Relaxed crystal structures

ZnH4C4O4 (C2), relaxed in r2SCAN:
{"group": "C2", "cell": {"a": 7.556, "b": 6.087, "c": 6.264, "beta": 108.7}, "sites": [["Zn", "2a", 0, 0, 0], ["H", "4c", 0.1203, 0.3454, 0.6829], ["H", "4c", 0.2056, 0.5067, 0.5085], ["C", "4c", 0.0963, 0.499, 0.5873], ["C", "4c", 0.1301, 0.6809, 0.7589], ["O", "4c", 0.0042, 0.808, 0.2503], ["O", "4c", 0.2115, 0.2017, 0.0918]]}

Li4Zn2(CN2)2C (I-4m2), relaxed in r2SCAN:
{"group": "I-4m2", "cell": {"a": 3.642, "c": 23.083}, "sites": [["C", "2a", 0, 0, 0], ["Zn", "4f", 0, 0.5, 0.0383], ["Li", "4f", 0, 0.5, 0.9324], ["N", "4e", 0, 0, 0.3976], ["C", "4e", 0, 0, 0.3444], ["N", "4e", 0, 0, 0.2912], ["Li", "2c", 0, 0.5, 0.25], ["Li", "2d", 0, 0.5, 0.75]]}

ZnCH2F4 (F-43m), relaxed in r2SCAN:
{"group": "F-43m", "cell": {"a": 8.973}, "sites": [["Zn", "4a", 0, 0, 0], ["Zn", "4c", 0.25, 0.25, 0.25], ["F", "16e", 0.1241, 0.1241, 0.1241], ["C", "4b", 0.5, 0.5, 0.5], ["F", "16e", 0.4153, 0.4153, 0.4153], ["C", "4d", 0.75, 0.75, 0.75], ["H", "16e", 0.82, 0.82, 0.82]]}

ZnF2 (Fd-3m), relaxed in r2SCAN:
{"group": "Fd-3m", "origin": 1, "cell": {"a": 8.739}, "sites": [["Zn", "8a", 0, 0, 0], ["F", "16c", 0.125, 0.125, 0.125]]}

Li4Zn(CN2)C (P-6m2), relaxed in r2SCAN:
{"group": "P-6m2", "cell": {"a": 3.581, "c": 8.729}, "sites": [["C", "1a", 0, 0, 0], ["Zn", "1e", "2/3", "1/3", 0], ["Li", "2g", 0, 0, 0.3003], ["Li", "2h", "1/3", "2/3", 0.1375], ["N", "2h", "1/3", "2/3", 0.3592], ["C", "1d", "1/3", "2/3", 0.5]]}

ZnH2C4O6 (C2), relaxed in r2SCAN:
{"group": "C2", "cell": {"a": 6.515, "b": 7.54, "c": 6.603, "beta": 116.6}, "sites": [["Zn", "2b", 0, 0.394, 0.5], ["C", "2a", 0, 0.0285, 0], ["H", "4c", 0.1407, 0.9425, 0.0151], ["C", "4c", 0.9237, 0.1237, 0.7752], ["O", "4c", 0.0306, 0.2636, 0.7715], ["O", "4c", 0.7736, 0.0524, 0.5999], ["C", "2a", 0, 0.6422, 0], ["O", "4c", 0.0104, 0.6446, 0.8295]]}

Zn2H4C(CO3)(OH)2 (Cmm2), relaxed in r2SCAN:
{"group": "Cmm2", "cell": {"a": 10.258, "b": 6.573, "c": 4.73}, "sites": [["Zn", "4d", 0.1685, 0, 0], ["O", "2a", 0, 0, 0.211], ["C", "2a", 0, 0, 0.4865], ["O", "4d", 0.1109, 0, 0.6082], ["O", "4c", 0.25, 0.25, 0.1137], ["H", "4c", 0.25, 0.25, 0.3173], ["C", "2b", 0, 0.5, 0.6943], ["H", "4e", 0, 0.3659, 0.8286], ["H", "4d", 0.4137, 0, 0.5599]]}

Zn2H4C(CO3)2 (Cm), relaxed in r2SCAN:
{"group": "Cm", "cell": {"a": 12.153, "b": 5.581, "c": 4.737, "beta": 87.6}, "sites": [["Zn", "2a", 0.148, 0, 0.013], ["Zn", "2a", 0.8709, 0, 1.0487], ["O", "2a", 0.006, 0, 0.24], ["C", "2a", 0.0088, 0, 0.52], ["O", "2a", 0.1031, 0, 0.6202], ["O", "2a", 0.9168, 0, 0.6535], ["O", "4b", 0.229, 0.3043, 0.0518], ["C", "2a", 0.6669, 0, 0.0296], ["O", "2a", 0.5685, 0, -0.0073], ["C", "2a", 0.3594, 0, 0.5091], ["H", "2a", 0.4169, 0, 0.326], ["H", "2a", 0.4071, 0, 0.6983], ["H", "4b", 0.3077, 0.1581, 0.5062]]}

Zn2H4C(CO3)2 (Cm), relaxed in r2SCAN:
{"group": "Cm", "cell": {"a": 11.816, "b": 5.652, "c": 4.706, "beta": 96.64}, "sites": [["Zn", "2a", 0.1568, 0, 0.0756], ["Zn", "2a", 0.8647, 0, 0.9665], ["O", "2a", 0.0082, 0, 0.2262], ["C", "2a", 0.0063, 0, 0.5067], ["O", "2a", 0.1005, 0, 0.6604], ["O", "2a", 0.9072, 0, 0.5885], ["O", "4b", 0.2373, 0.3062, 0.1042], ["C", "2a", 0.6873, 0, 0.1969], ["O", "2a", 0.6096, 0, 0.3431], ["C", "2a", 0.4303, 0, 0.8261], ["H", "2a", 0.3425, 0, 0.7269], ["H", "2a", 0.4881, 0, 0.6627], ["H", "4b", 0.4487, 0.1506, 0.9669]]}

Zn2H4C(CO3)2 (Cm), relaxed in PBEsol:
{"group": "Cm", "cell": {"a": 11.36, "b": 5.713, "c": 4.692, "beta": 104.3}, "sites": [["Zn", "2a", 0.1289, 0, 0.0753], ["Zn", "2a", 0.8005, 0, 0.8627], ["O", "2a", 0.9759, 0, 0.1949], ["C", "2a", -0.0098, 0, 0.4833], ["O", "2a", 0.0984, 0, 0.6434], ["O", "2a", 0.8949, 0, 0.5757], ["O", "4b", 0.2119, 0.3089, 0.1199], ["C", "2a", 0.6902, 0, 0.2572], ["O", "2a", 0.6555, 0, 0.4891], ["C", "2a", 0.4117, 0, 0.833], ["H", "2a", 0.317, 0, 0.7011], ["H", "2a", 0.4737, 0, 0.6869], ["H", "4b", 0.4295, 0.1538, -0.0223]]}

Zn2H4C(CO3)2 (Cm), relaxed in r2SCAN:
{"group": "Cm", "cell": {"a": 11.354, "b": 5.735, "c": 4.685, "beta": 104.55}, "sites": [["Zn", "2a", 0.1289, 0, 0.0753], ["Zn", "2a", 0.8001, 0, 0.8617], ["O", "2a", 0.9753, 0, 0.1941], ["C", "2a", 0.9908, 0, 0.4823], ["O", "2a", 0.0993, 0, 0.6413], ["O", "2a", 0.8969, 0, 0.5787], ["O", "4b", 0.2109, 0.3099, 0.1191], ["C", "2a", 0.6893, 0, 0.2549], ["O", "2a", 0.6552, 0, 0.487], ["C", "2a", 0.4124, 0, 0.8304], ["H", "2a", 0.3182, 0, 0.7004], ["H", "2a", 0.4732, 0, 0.6842], ["H", "4b", 0.4304, 0.1517, 0.9734]]}
